Relaxed crystal structures

Ca2Mg2Cd (I4/mmm), relaxed in r2SCAN:
{"group": "I4/mmm", "cell": {"a": 3.779, "c": 19.655}, "sites": [["Ca", "4e", 0, 0, 0.4035], ["Mg", "4e", 0, 0, 0.21], ["Cd", "2a", 0, 0, 0]]}

Ca2MgAl2 (Immm), relaxed in r2SCAN:
{"group": "Immm", "cell": {"a": 4.719, "b": 5.891, "c": 9.617}, "sites": [["Ca", "4j", 0.5, 0, 0.3045], ["Al", "4h", 0, 0.234, 0.5], ["Mg", "2a", 0, 0, 0]]}

Ca2Mg2In (I4/mmm), relaxed in r2SCAN:
{"group": "I4/mmm", "cell": {"a": 3.742, "c": 20.144}, "sites": [["Ca", "4e", 0, 0, 0.4027], ["Mg", "4e", 0, 0, 0.2108], ["In", "2a", 0, 0, 0]]}

Ca2Mg2Cd (I4/mmm), relaxed in PBEsol:
{"group": "I4/mmm", "cell": {"a": 3.738, "c": 19.513}, "sites": [["Ca", "4e", 0, 0, 0.4041], ["Mg", "4e", 0, 0, 0.2086], ["Cd", "2a", 0, 0, 0]]}

Ca2Mg2Pd (I4/mmm), relaxed in r2SCAN:
{"group": "I4/mmm", "cell": {"a": 3.571, "c": 19.894}, "sites": [["Ca", "4e", 0, 0, 0.4144], ["Mg", "4e", 0, 0, 0.2064], ["Pd", "2a", 0, 0, 0]]}

Ca2MgCd2 (I4/mmm), relaxed in r2SCAN:
{"group": "I4/mmm", "cell": {"a": 3.812, "c": 18.902}, "sites": [["Ca", "4e", 0, 0, 0.3895], ["Cd", "4e", 0, 0, 0.209], ["Mg", "2a", 0, 0, 0]]}

Ca2Mg2Hg (I4/mmm), relaxed in r2SCAN:
{"group": "I4/mmm", "cell": {"a": 3.733, "c": 19.748}, "sites": [["Ca", "4e", 0, 0, 0.4072], ["Mg", "4e", 0, 0, 0.2089], ["Hg", "2a", 0, 0, 0]]}

SrCa2Hg2 (I4/mmm), relaxed in PBEsol:
{"group": "I4/mmm", "cell": {"a": 3.842, "c": 20.497}, "sites": [["Ca", "4e", 0, 0, 0.1811], ["Hg", "4e", 0, 0, 0.3976], ["Sr", "2a", 0, 0, 0]]}

Ca2HgAl2 (I4/mmm), relaxed in PBEsol:
{"group": "I4/mmm", "cell": {"a": 3.778, "c": 18.138}, "sites": [["Ca", "4e", 0, 0, 0.3994], ["Al", "4d", 0, 0.5, 0.25], ["Hg", "2a", 0, 0, 0]]}

Ca2HgZn2 (I4/mmm), relaxed in r2SCAN:
{"group": "I4/mmm", "cell": {"a": 3.69, "c": 18.335}, "sites": [["Ca", "4e", 0, 0, 0.3962], ["Zn", "4d", 0, 0.5, 0.25], ["Hg", "2a", 0, 0, 0]]}

Ca2Mg2Hg (I4/mmm), relaxed in r2SCAN:
{"group": "I4/mmm", "cell": {"a": 3.993, "c": 18.934}, "sites": [["Ca", "4e", 0, 0, 0.4072], ["Mg", "4d", 0, 0.5, 0.25], ["Hg", "2a", 0, 0, 0]]}
